Relaxed surfaces of Y3Si4 (Immm)

Miller indices refer to the conventional cell with roughly a = 3.9 Å, b = 4.2 Å, c = 17.8 Å. A slab's termination, or an adsorbate's site, needn't be the most stable one. Unless it was free, the lattice is the bulk crystal's, which may come from another functional.

A (112) slab (16 Si and 12 Y atoms), relaxed in r2SCAN:
28
Lattice="5.7284 0 0 -0.2512 9.2272 0 0 0 24.5445" pbc="T T F"
Si 1.643 1.902 7.604
Y 4.439 2.594 7.849
Si 0.187 7.188 7.829
Si 0.183 0.217 8.377
Y 2.883 8.339 8.362
Y 1.551 4.803 8.572
Si 4.37 5.556 8.563
Si 4.712 1.089 10.37
Y 1.808 1.741 10.552
Si 3.172 6.33 10.564
Y 0.241 7.454 10.907
Y 4.672 3.951 11.255
Si 3.099 8.556 11.265
Si 1.797 4.547 11.426
Si 2.072 0.269 13.118
Y 4.925 0.865 13.289
Si 0.518 5.488 13.279
Y 3.376 6.589 13.637
Y 2.061 3.075 13.993
Si 0.445 7.713 13.98
Si 4.885 3.727 14.174
Y 2.318 0.013 15.973
Si 4.976 8.487 15.981
Si 3.686 4.599 16.167
Y 0.735 5.704 16.183
Y 5.159 2.222 16.696
Si 3.431 6.855 16.716
Si 2.226 2.914 16.94

A (001) slab (8 Si and 6 Y atoms), relaxed in r2SCAN:
14
Lattice="3.8689 0 0 0 4.2245 0 0 0 30.492" pbc="T T F"
Y 1.934 0 7.722
Si 0 2.112 8.181
Si 1.934 2.112 9.683
Y 0 0 10.859
Si 1.934 2.112 12.018
Si 0 2.112 13.475
Y 1.934 0 14.044
Y 0 2.112 16.448
Si 1.934 0 17.017
Si 0 0 18.474
Y 1.934 2.112 19.633
Si 0 0 20.809
Si 1.934 0 22.311
Y 0 2.112 22.77

A (1 1 12) slab (32 Si and 24 Y atoms), relaxed in r2SCAN:
56
Lattice="5.7284 0 0 1.3571 19.237 0 0 0 28.8194" pbc="T T F"
Y 1.33 7.788 7.867
Si 4.124 8.246 8.342
Si 5.661 9.968 8.806
Y 4.433 5.363 9.086
Si 1.553 5.547 9.525
Y 2.642 10.345 10.054
Y 1.821 2.807 10.328
Si 2.908 7.415 10.267
Si 4.684 3.001 10.718
Si 5.448 11.107 10.807
Y 5.709 7.963 11.248
Si 1.179 12.853 11.327
Si 5.983 4.92 11.491
Y 4.937 0.269 11.606
Si 2.073 0.484 11.986
Y 3.961 13.166 12.002
Si 2.848 8.491 12.333
Y 3.139 5.425 12.548
Si 3.384 2.404 12.709
Si 4.225 10.368 12.838
Y 3.657 16.995 12.856
Si 6.538 17.221 13.332
Y 1.324 10.737 13.413
Si 6.006 6.01 13.58
Y 0.493 2.929 13.781
Y 1.05 14.375 13.987
Si 2.125 19.144 13.99
Si 1.564 7.931 14.364
Si 3.913 14.621 14.455
Si 3.352 3.409 14.83
Y 4.427 8.178 14.832
Y 3.627 0.387 15.038
Si 5.199 16.543 15.24
Y 4.153 11.816 15.406
Si 4.668 5.332 15.488
Y 1.82 5.558 15.963
Si 1.252 12.184 15.981
Si 0.736 0.911 16.111
Y 2.339 17.128 16.271
Si 2.629 14.062 16.486
Si 2.047 2.831 16.834
Y 1.516 9.387 16.817
Y 4.912 3.047 17.214
Si 5.222 17.632 17.328
Si 4.298 9.7 17.492
Y 5.496 14.589 17.572
Si 5.758 11.446 18.013
Si 5.165 0.315 18.101
Y 2.299 0.509 18.491
Si 2.569 15.138 18.552
Y 2.835 12.208 18.765
Si 3.924 17.006 19.295
Y 6.772 17.19 19.734
Si 5.544 12.585 20.013
Si 1.353 14.306 20.478
Y 4.148 14.765 20.953

A (1 1 10) slab (28 Si and 21 Y atoms), relaxed in r2SCAN:
49
Lattice="5.7284 0 0 -1.256 16.7486 0 0 0 25.2815" pbc="T T F"
Si 0.062 5.017 7.549
Y 0.779 13.685 7.875
Si 1.136 7.036 8.181
Si 3.599 14.136 8.289
Y 0.3 2.202 8.385
Y 4.047 7.215 8.45
Si -0.663 16.033 8.545
Si 3.107 2.598 9.041
Y 3.875 11.335 9.215
Si 4.439 4.576 9.525
Si 1.013 11.596 9.753
Y 2.147 16.457 9.804
Y 1.586 4.994 10.132
Si 2.363 13.504 10.271
Y 1.239 8.74 10.496
Si 0.53 0.315 10.682
Si 4.108 8.964 10.882
Si 1.861 2.267 11.105
Y -0.529 14.093 11.223
Si -0.343 10.957 11.65
Y 4.692 2.629 11.678
Y 4.404 6.283 12.057
Si 2.342 14.674 12.295
Si 1.533 6.634 12.623
Y 2.613 11.625 12.641
Si 3.693 16.617 12.659
Si 2.884 8.576 12.987
Y 2.078 0.219 13.224
Y 1.79 3.872 13.603
Si -0.16 12.293 13.632
Y 0.026 9.157 14.058
Si 4.621 4.235 14.176
Si 1.118 14.286 14.4
Si 0.223 6.186 14.599
Y 3.987 14.511 14.786
Si 2.863 9.746 15.01
Y 4.896 1.508 15.149
Y 3.08 6.793 15.478
Si 4.213 11.654 15.529
Si 2.043 1.926 15.756
Y 1.351 11.916 16.066
Si 3.375 3.904 16.24
Si 0.161 7.218 16.736
Y 1.179 16.035 16.832
Y 0.454 4.299 16.897
Si 1.627 9.115 16.993
Si 4.09 16.214 17.1
Y 4.447 9.566 17.406
Si 0.691 1.484 17.733

A (015) slab (16 Si and 12 Y atoms), relaxed in r2SCAN:
28
Lattice="3.8689 0 0 1.9345 13.731 0 0 0 24.7014" pbc="T T F"
Si 1.934 4.237 7.744
Si 3.869 9.716 7.766
Y 1.934 1.317 8.043
Y 3.869 6.456 8.498
Si 1.934 8.68 8.538
Y 1.934 11.744 8.503
Si 3.869 3.324 8.922
Si 3.869 13.046 10.255
Si 1.934 7.448 10.588
Y 1.934 4.442 10.801
Y 3.869 9.748 11.022
Y 3.869 1.311 11.153
Si 1.934 12.091 11.405
Si 3.869 6.505 11.66
Si 1.934 2.509 13.042
Si 1.934 10.654 13.297
Y 1.934 7.703 13.549
Y 3.869 12.997 13.68
Y 3.869 4.572 13.901
Si 3.869 1.567 14.114
Si 3.869 9.699 14.447
Si 1.934 5.69 15.78
Si 3.869 0.334 16.163
Y 1.934 2.558 16.204
Y 1.934 11.001 16.199
Y 3.869 7.697 16.658
Si 3.869 13.029 16.935
Si 3.869 4.777 16.958

A (1 1 10) slab (28 Si and 21 Y atoms), relaxed in r2SCAN:
49
Lattice="5.7284 0 0 -1.256 16.7486 0 0 0 28.24" pbc="T T F"
Y 1.33 8.745 7.853
Si 4.124 9.241 8.295
Si -0.067 10.991 8.626
Y 4.429 6.419 9.248
Si 1.55 6.63 9.671
Y 2.64 11.458 9.843
Si 2.904 8.552 10.275
Si -0.282 12.269 10.541
Y 1.819 3.959 10.701
Si 1.174 14.052 10.929
Si 4.681 4.188 11.042
Y -0.019 9.172 11.213
Y 3.959 14.412 11.581
Si 0.252 6.155 11.681
Y 4.917 1.534 12.136
Si 2.845 9.778 12.254
Si 2.066 1.807 12.595
Si 4.223 11.686 12.622
Y 3.133 6.746 12.701
Si 3.388 3.761 13.097
Y 1.322 12.096 13.167
Y 1.051 15.766 13.47
Si 0.276 7.396 13.687
Si 3.912 16.05 13.916
Y 0.502 4.334 14.12
Si 1.565 9.368 14.325
Si 0.728 1.272 14.553
Y 4.426 9.652 14.77
Si 3.345 4.908 15.143
Y 4.155 13.322 15.073
Y 3.601 1.922 15.539
Si 4.667 6.861 15.645
Si 1.255 13.731 15.619
Si 2.633 15.639 15.986
Y 1.817 7.134 16.104
Si 0.753 2.514 16.559
Y 1.519 11.005 16.659
Y -0.232 16.245 17.027
Si 2.052 4.481 17.198
Si 4.303 11.365 17.311
Y 4.914 4.71 17.54
Si 0.03 13.149 17.699
Si 3.829 0.117 17.965
Y 2.837 13.96 18.397
Si 5.184 2.039 18.569
Y 2.304 2.25 18.992
Si -0.184 14.426 19.614
Si 1.353 16.177 19.945
Y 4.147 16.673 20.387

A (100) slab (24 Si and 18 Y atoms), relaxed in r2SCAN:
42
Lattice="4.2245 0 0 0 17.55 0 0 0 24.9723" pbc="T T F"
Si 2.112 1.222 7.538
Si 2.112 16.328 7.538
Y 0 3.215 7.607
Si 0 6.442 7.575
Si 0 11.108 7.575
Y 0 14.335 7.607
Y 2.112 8.775 7.773
Y 0 0 9.448
Si 2.112 2.56 9.513
Y 2.112 5.539 9.535
Y 2.112 12.011 9.535
Si 2.112 14.99 9.513
Si 0 7.6 9.592
Si 0 9.95 9.592
Si 2.112 1.165 11.49
Y 0 3.224 11.491
Si 0 6.181 11.537
Y 2.112 8.775 11.549
Si 0 11.369 11.537
Y 0 14.326 11.491
Si 2.112 16.385 11.49
Y 0 0 13.423
Si 2.112 2.594 13.435
Si 2.112 14.956 13.435
Y 2.112 5.551 13.482
Si 0 7.61 13.483
Si 0 9.94 13.483
Y 2.112 11.999 13.482
Si 2.112 1.175 15.38
Y 0 3.236 15.437
Y 0 14.314 15.437
Si 2.112 16.375 15.38
Si 0 6.215 15.459
Y 2.112 8.775 15.524
Si 0 11.335 15.459
Y 0 0 17.2
Si 2.112 2.333 17.398
Y 2.112 5.56 17.365
Si 0 7.553 17.434
Si 0 9.997 17.434
Y 2.112 11.99 17.365
Si 2.112 15.217 17.398

A (118) slab (24 Si and 18 Y atoms), relaxed in r2SCAN:
42
Lattice="5.7284 0 0 1.8595 14.3962 0 0 0 27.3436" pbc="T T F"
Y 1.332 9.937 7.825
Si 4.128 10.466 8.22
Si 5.662 12.245 8.378
Y 4.436 7.753 9.466
Y 2.645 12.832 9.541
Si 1.554 8.013 9.837
Si 5.45 13.708 10.156
Si 2.908 9.982 10.258
Si 5.049 1.121 10.365
Y 2.104 1.547 10.981
Y 1.8 5.459 11.129
Y 5.712 10.696 11.129
Si 4.677 5.767 11.544
Si 5.992 7.764 11.907
Si 2.849 11.396 12.107
Si 4.225 13.333 12.285
Y 4.92 3.08 12.715
Y 7.053 13.795 12.786
Y 3.142 8.422 12.858
Si 2.056 3.417 13.135
Si 3.352 5.432 13.558
Si 5.994 9.177 13.786
Si 1.562 11.192 14.209
Y 6.204 6.187 14.486
Y 2.293 0.814 14.558
Y 4.426 11.529 14.628
Si 5.121 1.276 15.059
Si 0.769 3.213 15.236
Si 3.354 6.845 15.436
Si 4.669 8.842 15.8
Y 3.635 3.913 16.214
Y 1.817 9.15 16.214
Y 7.243 13.062 16.363
Si 4.297 13.488 16.979
Si 0.71 4.627 17.086
Si 3.897 0.901 17.188
Si 2.064 6.596 17.506
Y 0.973 1.777 17.802
Y 4.911 6.856 17.877
Si 3.684 2.364 18.966
Si 5.218 4.143 19.124
Y 2.286 4.672 19.519

A (118) slab (24 Si and 18 Y atoms), relaxed in r2SCAN:
42
Lattice="5.7284 0 0 1.8595 14.3962 0 0 0 25.6335" pbc="T T F"
Si 5.786 5.901 7.599
Si 1.123 7.977 8.036
Y 4.038 8.185 8.303
Y 3.881 12.249 8.611
Y 6.029 3.171 8.686
Si 0.574 0.261 9.14
Si 6.711 12.743 9.085
Si 3.112 3.627 9.304
Si 4.443 5.645 9.606
Y 1.592 6.132 10.169
Y 6.972 9.921 10.154
Y 3.406 0.8 10.342
Si 4.106 10.196 10.552
Si 5.434 12.225 11.061
Si 0.53 1.513 11.151
Si 1.866 3.49 11.385
Y 4.695 3.911 11.929
Y 4.405 7.616 11.947
Y 2.553 12.981 11.92
Si 1.53 8.027 12.482
Si 2.884 10.002 12.701
Si 5.458 13.654 12.932
Si 4.952 1.234 13.151
Y 2.077 1.645 13.687
Y 1.787 5.349 13.705
Y 5.788 10.676 13.714
Si 4.616 5.77 14.248
Si 5.952 7.747 14.483
Si 2.908 11.432 14.573
Si 4.236 13.46 15.081
Y 3.076 8.461 15.292
Y 4.89 3.128 15.464
Y 7.098 13.735 15.479
Si 2.039 3.615 16.028
Si 3.37 5.634 16.33
Si 5.908 9 16.493
Si 1.63 10.913 16.549
Y 6.182 6.089 16.947
Y 4.461 11.407 17.022
Y 2.444 1.076 17.331
Si 5.359 1.283 17.598
Si 0.696 3.359 18.034

A (109) slab (24 Si and 18 Y atoms), relaxed in r2SCAN:
42
Lattice="4.2245 0 0 -2.1123 19.4965 0 0 0 25.1703" pbc="T T F"
Si 0.001 4.653 7.864
Si 0 7.005 8.019
Y 2.113 2.673 8.103
Si -0.001 11.216 8.256
Y 2.113 9.101 8.392
Y 2.113 15.544 8.398
Si -0.001 13.645 8.645
Si 0 1.144 9.436
Y 0 18.598 9.687
Si 0.001 3.492 9.925
Y 2.113 5.678 9.991
Y 2.112 12.299 10.1
Si 0 7.865 10.207
Si 0 10.234 10.463
Si 2.113 17.06 10.935
Y 0 15.095 11.314
Si 2.113 19.445 11.535
Y 2.112 2.246 11.81
Si 0 4.509 12.013
Y 2.112 8.872 12.045
Si 0 6.882 12.399
Si 2.112 13.604 12.771
Y 0 11.614 13.125
Si 2.113 15.977 13.157
Y 0 18.24 13.36
Si 0 1.041 13.636
Y 2.112 5.391 13.857
Si -0.001 3.425 14.236
Si 2.113 10.252 14.707
Si 2.113 12.621 14.963
Y 0 8.187 15.07
Y 0 14.808 15.179
Si 2.112 16.994 15.246
Y 2.112 1.887 15.483
Si 2.112 19.342 15.735
Si 2.113 6.84 16.526
Y 0 4.941 16.772
Y 0 11.385 16.778
Si 2.114 9.27 16.915
Y 0 17.813 17.067
Si 2.113 13.48 17.151
Si 2.111 15.833 17.307

A (0 1 13) slab (36 Si and 27 Y atoms), relaxed in r2SCAN with the first 29 atoms held:
63
Lattice="3.8689 0 0 1.9345 28.8273 0 0 0 29.2577" pbc="T T F"
Y 1.934 3.365 12.057
Si 3.869 1 12.52
Y 1.934 23.168 12.541
Si 3.869 25.364 12.606
Si 1.934 14.217 12.794
Si 3.869 9.754 12.88
Y 3.869 16.414 12.859
Y 1.934 7.389 13.343
Si 3.869 5.024 13.806
Y 1.934 27.192 13.827
Si 1.934 0.561 13.892
Si 1.934 18.241 14.08
Y 3.869 20.438 14.144
Si 3.869 13.778 14.166
Y 1.934 11.413 14.629
Y 3.869 2.388 15.113
Si 3.869 9.048 15.091
Si 1.934 4.585 15.178
Si 1.934 22.265 15.366
Y 3.869 24.462 15.43
Si 3.869 17.802 15.452
Y 1.934 15.437 15.915
Y 3.869 6.412 16.399
Si 3.869 13.072 16.377
Si 1.934 8.609 16.464
Si 3.869 21.826 16.738
Si 1.934 26.289 16.652
Y 3.869 28.486 16.716
Y 1.934 19.461 17.201
Y 3.869 0.248 7.792
Si 3.869 26.967 7.772
Si 1.934 2.139 8.854
Si 1.934 26.267 8.883
Y 3.869 4.295 9.077
Y 3.869 24.168 9.673
Si 1.934 21.802 9.801
Si 1.934 6.184 10.133
Si 3.869 1.683 10.287
Y 3.869 8.337 10.366
Y 3.869 28.169 10.774
Y 1.934 19.249 11.235
Si 1.934 25.862 11.238
Si 3.869 21.414 11.253
Si 1.934 10.211 11.435
Si 3.869 5.731 11.575
Y 3.869 12.359 11.673
Y 3.869 10.467 17.585
Si 3.869 17.095 17.682
Si 1.934 12.615 17.822
Si 3.869 1.412 18.005
Y 1.934 3.577 18.023
Si 3.869 25.792 18.02
Y 1.934 23.485 18.484
Y 3.869 14.489 18.892
Si 3.869 21.143 18.97
Si 1.934 16.642 19.125
Si 1.934 1.024 19.456
Y 1.934 27.485 19.584
Y 3.869 18.531 20.181
Si 1.934 20.687 20.403
Si 3.869 25.386 20.375
Y 3.869 22.578 21.465
Si 1.934 24.686 21.486

A (114) slab (40 Si and 30 Y atoms), relaxed in r2SCAN:
70
Lattice="10.7304 0 0 -2.5217 11.1759 0 0 0 27.2595" pbc="T T F"
Y 0.148 0.034 7.933
Si 2.412 2.103 7.913
Si 1.284 7.877 7.925
Y 2.23 5.077 8.184
Si -1.007 8.647 8.192
Si 0.211 2.934 8.264
Y 1.136 10.695 8.274
Si 5.872 10.344 9.208
Si 7.04 4.592 9.369
Y 4.911 2.741 9.487
Y 3.698 8.348 9.471
Si 4.973 5.737 9.644
Si 6.231 0.142 9.714
Y 8.658 2.152 10.11
Y 7.422 7.794 10.081
Si 0.382 4.334 10.241
Si -0.854 9.951 10.261
Si 8.916 5.273 10.569
Y 0.324 7.294 10.555
Y 1.614 1.72 10.694
Si 7.674 10.779 10.716
Si 6.218 1.371 11.798
Si 4.953 6.966 11.766
Y 2.878 4.946 11.853
Y 1.63 10.528 11.893
Si 4.023 2.267 12.201
Si 2.742 7.854 12.173
Y 6.533 4.43 12.42
Y 5.277 10.012 12.418
Si 9.034 6.55 12.617
Si 10.328 0.972 12.687
Si 8.119 1.841 13.05
Y -0.518 3.907 12.99
Si 6.854 7.442 13.038
Y -1.752 9.485 13.04
Si 4.14 3.604 14.21
Y 0.76 7.136 14.219
Si 2.884 9.179 14.222
Y 2.047 1.538 14.27
Si 1.931 4.472 14.572
Si 0.704 10.071 14.642
Y 5.726 1.015 14.839
Y 4.46 6.609 14.842
Si 8.237 3.178 15.058
Si 6.995 8.766 15.086
Y 9.381 0.499 15.407
Y 8.108 6.093 15.367
Si 6.042 4.074 15.462
Si 4.784 9.655 15.494
Si 2.064 5.842 16.544
Y -0.085 3.725 16.566
Si 3.343 0.172 16.691
Y -1.317 9.327 16.705
Si 1.147 1.111 17.018
Si -0.139 6.669 16.999
Y 3.601 3.293 17.15
Y 2.316 8.827 17.179
Si 6.028 5.303 17.545
Si 4.764 10.884 17.616
Y 7.348 2.704 17.772
Y 6.039 8.273 17.789
Si 5.22 0.853 17.89
Si 3.866 6.277 18.052
Si 1.318 2.511 18.996
Y 8.601 5.926 18.985
Y 10.03 0.368 19.076
Si 0.014 7.973 19.068
Si 9.848 3.342 19.346
Y 1.381 5.41 19.327
Si 8.453 8.744 19.334

A (114) slab (20 Si and 15 Y atoms), relaxed in r2SCAN:
35
Lattice="5.7284 0 0 2.3618 10.4672 0 0 0 26.1332" pbc="T T F"
Si 5.886 6.388 7.631
Y 1.542 3.998 7.768
Si 4.352 4.662 8.042
Si 7.141 10.171 8.422
Y 2.875 7.328 8.486
Y 1.838 0.302 8.848
Si 5.684 8.372 8.798
Y 4.674 2.321 9.997
Si 3.132 4.795 10.104
Si 1.788 2.784 10.3
Y 5.955 5.801 10.69
Si 4.46 8.711 10.913
Si 3.099 6.782 11.336
Y 7.29 9.301 11.251
Si 6.27 3.29 12.382
Y 2.06 0.79 12.468
Si 4.93 1.335 12.79
Y 3.367 4.245 13.067
Si 1.804 7.155 13.343
Y 4.673 7.701 13.665
Si 6.192 5.201 13.752
Si 3.635 1.709 14.797
Y 7.534 9.657 14.882
Si 4.635 10.247 15.22
Y 0.778 2.69 15.443
Si 4.946 5.707 15.833
Si 3.601 3.696 16.029
Y 2.06 6.17 16.136
Si 1.049 0.119 17.335
Y 4.895 8.189 17.286
Y 3.859 1.163 17.647
Si 7.682 8.787 17.711
Si 2.381 3.829 18.091
Y 5.191 4.493 18.365
Si 0.847 2.102 18.503

A (116) slab (24 Si and 18 Y atoms), relaxed in r2SCAN:
42
Lattice="5.7284 0 0 -0.7536 12.2583 0 0 0 28.0062" pbc="T T F"
Si 0.013 7.017 7.645
Si 1.083 9.133 7.85
Y 4.005 9.383 8.041
Y 0.285 4.419 9.073
Si 3.102 4.979 9.633
Si 4.42 7.028 9.67
Y 1.226 11.266 9.709
Si 0.529 1.555 9.906
Si 4.068 11.845 10.029
Y 1.567 7.551 10.175
Y 3.387 2.29 10.998
Si 0.5 3.085 11.724
Si 1.848 5.089 11.705
Y 4.415 9.29 11.756
Si 2.881 11.724 12.136
Y 4.688 5.609 12.195
Si 1.543 9.724 12.174
Y 0.726 0.305 12.948
Si 3.604 1.126 13.77
Si 4.93 3.125 13.758
Y 1.819 7.286 13.785
Y 2.05 3.59 14.221
Si 4.668 7.751 14.248
Si 0.265 9.749 14.236
Y 3.143 10.571 15.059
Si 2.326 1.152 15.832
Y 4.91 5.267 15.811
Si 0.234 11.41 15.87
Y 5.182 1.586 16.25
Si 2.021 5.786 16.301
Si 3.369 7.79 16.282
Y 0.482 8.585 17.009
Y 2.302 3.324 17.831
Si 4.775 11.288 17.977
Si 3.34 9.32 18.1
Si 5.177 3.848 18.336
Y 1.89 11.868 18.297
Si 0.767 5.896 18.373
Y 3.584 6.456 18.933
Y 5.593 1.492 19.965
Si 2.786 1.742 20.157
Si 3.856 3.858 20.361

A (0 1 11) slab (28 Si and 21 Y atoms), relaxed in r2SCAN with the first 21 atoms held:
49
Lattice="3.8689 0 0 1.9345 24.8366 0 0 0 27.6303" pbc="T T F"
Si 3.869 5.214 11.983
Si 1.934 9.675 12.128
Y 1.934 2.828 12.323
Y 3.869 11.865 12.306
Y 1.934 18.627 12.339
Si 3.869 20.817 12.518
Si 3.869 0.442 12.662
Si 3.869 9.166 13.476
Si 1.934 13.627 13.62
Y 1.934 6.78 13.815
Y 3.869 15.818 13.799
Y 1.934 22.579 13.832
Si 3.869 24.769 14.01
Si 3.869 4.394 14.155
Si 3.869 13.118 14.968
Si 1.934 17.579 15.113
Y 3.869 1.694 15.324
Y 1.934 10.732 15.308
Y 3.869 19.77 15.291
Si 1.934 3.885 15.503
Si 3.869 8.346 15.647
Si 3.869 22.674 7.784
Y 1.934 24.774 7.908
Si 1.934 21.901 8.839
Si 1.934 1.776 9.05
Y 3.869 3.911 9.407
Si 1.934 17.411 9.539
Y 3.869 19.768 9.517
Si 3.869 1.238 10.465
Si 1.934 5.741 10.561
Y 1.934 14.783 10.835
Y 3.869 23.712 10.837
Y 3.869 7.878 10.91
Si 3.869 16.941 10.963
Si 1.934 21.385 11.17
Si 3.869 17.011 16.461
Y 3.869 5.682 16.72
Si 1.934 21.455 16.667
Y 1.934 14.684 16.793
Y 3.869 23.613 16.796
Si 1.934 7.818 17.069
Si 3.869 12.322 17.165
Y 1.934 18.628 18.114
Si 3.869 20.985 18.091
Y 3.869 9.648 18.223
Si 1.934 11.783 18.58
Si 3.869 16.496 18.791
Y 3.869 13.623 19.722
Si 1.934 15.722 19.846

A (013) slab (16 Si and 12 Y atoms), relaxed in r2SCAN:
28
Lattice="3.8689 0 0 1.9345 10.8238 0 0 0 28.6674" pbc="T T F"
Y 3.869 8.35 7.829
Si 1.934 0.406 8.088
Si 1.934 10.058 9.037
Y 3.869 2.428 9.35
Si 3.869 5.764 9.279
Si 1.934 4.608 10.013
Y 1.934 7.551 10.713
Y 3.869 10.687 11.112
Si 1.934 2.84 11.604
Si 3.869 1.638 12.412
Y 3.869 4.962 12.599
Si 3.869 8.289 12.81
Si 1.934 7.111 13.629
Y 1.934 10.014 14.163
Y 1.934 2.352 14.505
Si 1.934 5.255 15.039
Si 3.869 4.077 15.858
Y 3.869 7.404 16.069
Si 3.869 10.728 16.256
Si 1.934 9.526 17.064
Y 3.869 1.679 17.556
Y 1.934 4.815 17.955
Si 1.934 7.758 18.654
Y 3.869 9.938 19.318
Si 3.869 6.602 19.389
Si 1.934 2.308 19.63
Si 3.869 1.136 20.579
Y 3.869 4.017 20.838

A (017) slab (20 Si and 15 Y atoms), relaxed in r2SCAN:
35
Lattice="3.8689 0 0 1.9345 17.1936 0 0 0 26.2426" pbc="T T F"
Si 3.869 14.032 7.836
Y 1.934 16.076 8.333
Si 1.934 8.606 8.589
Si 1.934 13.12 8.761
Y 3.869 10.912 9.024
Y 1.934 5.777 9.324
Si 1.934 0.426 9.823
Si 3.869 7.876 9.891
Y 3.869 2.536 10.308
Si 1.934 12.198 10.955
Y 3.869 14.525 11.048
Si 1.934 16.876 11.094
Y 1.934 9.259 11.588
Si 1.934 4.132 11.793
Si 3.869 11.416 12.143
Y 3.869 6.243 12.409
Y 1.934 0.971 13.121
Si 3.869 3.389 13.091
Si 1.934 15.746 13.152
Y 1.934 12.892 13.833
Si 1.934 7.719 14.099
Si 3.869 15.004 14.45
Y 3.869 9.876 14.654
Si 3.869 2.259 15.149
Y 1.934 4.61 15.195
Si 3.869 6.937 15.288
Y 1.934 16.6 15.934
Si 1.934 1.516 16.42
Si 1.934 11.259 16.352
Y 3.869 13.359 16.918
Y 1.934 8.223 17.218
Si 3.869 6.016 17.482
Si 3.869 10.529 17.654
Y 3.869 3.059 17.909
Si 1.934 5.103 18.406

A (016) slab (36 Si and 27 Y atoms), relaxed in r2SCAN:
63
Lattice="3.8689 0 0 0 30.8298 0 0 0 26.7922" pbc="T T F"
Si 1.934 27.264 7.861
Si 0 21.807 8.265
Y 0 29.27 8.487
Si 0 26.293 8.726
Y 0 18.926 8.805
Y 1.934 24.075 8.847
Si 0 13.606 8.95
Si 1.934 8.144 9.368
Y 1.934 15.687 9.529
Si 1.934 20.995 9.516
Si 1.934 12.644 9.811
Y 1.934 5.269 9.914
Y 0 10.421 9.944
Si 1.934 30.713 10.072
Si 0 7.328 10.618
Y 0 1.959 10.687
Si 0 25.227 10.857
Y 1.934 27.546 11.099
Si 0 17.124 11.175
Y 0 22.256 11.302
Si 0 29.89 11.294
Si 1.934 11.581 11.949
Y 1.934 19.182 11.913
Si 1.934 24.37 11.996
Y 0 13.904 12.198
Si 1.934 3.458 12.268
Y 1.934 8.603 12.399
Si 1.934 16.266 12.395
Y 0 5.528 13.017
Si 0 10.729 13.091
Si 0 28.626 13.274
Y 1.934 0.215 13.396
Si 0 2.633 13.518
Si 0 20.53 13.701
Y 0 25.731 13.775
Si 1.934 14.993 14.397
Y 1.934 22.656 14.393
Si 1.934 27.801 14.524
Y 0 17.355 14.594
Si 1.934 6.889 14.796
Si 1.934 19.678 14.843
Y 1.934 12.077 14.879
Si 0 1.369 15.499
Y 0 9.003 15.491
Si 0 14.135 15.618
Y 1.934 3.713 15.693
Si 0 6.032 15.936
Y 0 29.3 16.105
Si 0 23.931 16.175
Si 1.934 0.546 16.72
Y 0 20.838 16.848
Y 1.934 25.99 16.878
Si 1.934 18.615 16.981
Si 1.934 10.264 17.277
Y 1.934 15.572 17.264
Si 1.934 23.115 17.424
Si 0 17.653 17.842
Y 1.934 7.184 17.945
Y 0 12.333 17.987
Si 0 4.966 18.066
Y 0 1.989 18.306
Si 0 9.452 18.527
Si 1.934 3.995 18.931

A (019) slab (24 Si and 18 Y atoms), relaxed in r2SCAN with the first 16 atoms held:
42
Lattice="3.8689 0 0 1.9345 20.9378 0 0 0 27.106" pbc="T T F"
Y 3.869 7.256 11.525
Y 1.934 13.998 12.04
Si 3.869 16.17 12.374
Si 3.869 4.48 12.499
Y 1.934 2.076 12.668
Si 1.934 20.609 12.836
Si 1.934 8.92 12.961
Y 3.869 11.092 13.296
Y 1.934 17.833 13.81
Si 3.869 20.006 14.145
Si 3.869 8.316 14.27
Y 1.934 5.911 14.438
Si 3.869 3.507 14.607
Si 1.934 12.755 14.732
Y 3.869 14.927 15.066
Y 3.869 0.731 15.581
Si 3.869 18.359 7.78
Y 1.934 20.448 8.055
Si 1.934 17.519 8.784
Si 1.934 12.985 9.161
Si 1.934 1.263 9.324
Y 3.869 15.341 9.309
Y 3.869 3.362 9.839
Y 1.934 10.271 10.264
Si 3.869 12.418 10.549
Si 3.869 0.622 10.7
Y 3.869 19.178 10.901
Si 1.934 5.088 11.147
Si 1.934 16.831 11.072
Si 1.934 2.9 15.959
Si 3.869 12.094 16.034
Y 1.934 9.747 16.205
Si 3.869 7.366 16.406
Si 1.934 16.507 16.557
Y 3.869 18.654 16.842
Y 3.869 4.625 17.267
Si 1.934 6.724 17.782
Y 1.934 13.584 17.797
Si 3.869 15.94 17.945
Si 3.869 11.406 18.322
Y 3.869 8.477 19.051
Si 1.934 10.566 19.326

A (107) slab (20 Si and 15 Y atoms), relaxed in r2SCAN:
35
Lattice="4.2245 0 0 -2.1123 16.1358 0 0 0 24.6428" pbc="T T F"
Y -0.001 3.183 7.662
Si 0 14.99 7.925
Si 2.112 1.312 8.067
Si 0 10.754 8.111
Si 0 8.394 8.176
Y 2.112 12.894 8.267
Y 2.112 6.374 8.538
Y 0 0.127 9.653
Si -0.001 4.984 10.027
Y 2.112 9.621 10.17
Si 0.001 11.845 10.193
Si -0.001 14.233 10.218
Si 0 7.404 10.326
Y 2.112 3.033 10.585
Y 2.113 13.033 11.927
Si 0 1.71 12.171
Y 2.112 6.395 12.321
Si 0 8.664 12.289
Si 0 4.127 12.354
Si 0 11.081 12.472
Y 0 15.894 12.716
Y 2.112 9.758 14.058
Si 0 5.386 14.316
Si -0.001 0.946 14.449
Si 2.113 14.694 14.425
Y 2.112 3.17 14.473
Si 0.001 7.807 14.616
Y 0 12.664 14.99
Y 2.112 6.417 16.105
Y 0 16.032 16.376
Si 0 2.037 16.532
Si 0 4.397 16.466
Si 2.112 11.479 16.576
Si 2.112 13.936 16.718
Y 0.001 9.608 16.981
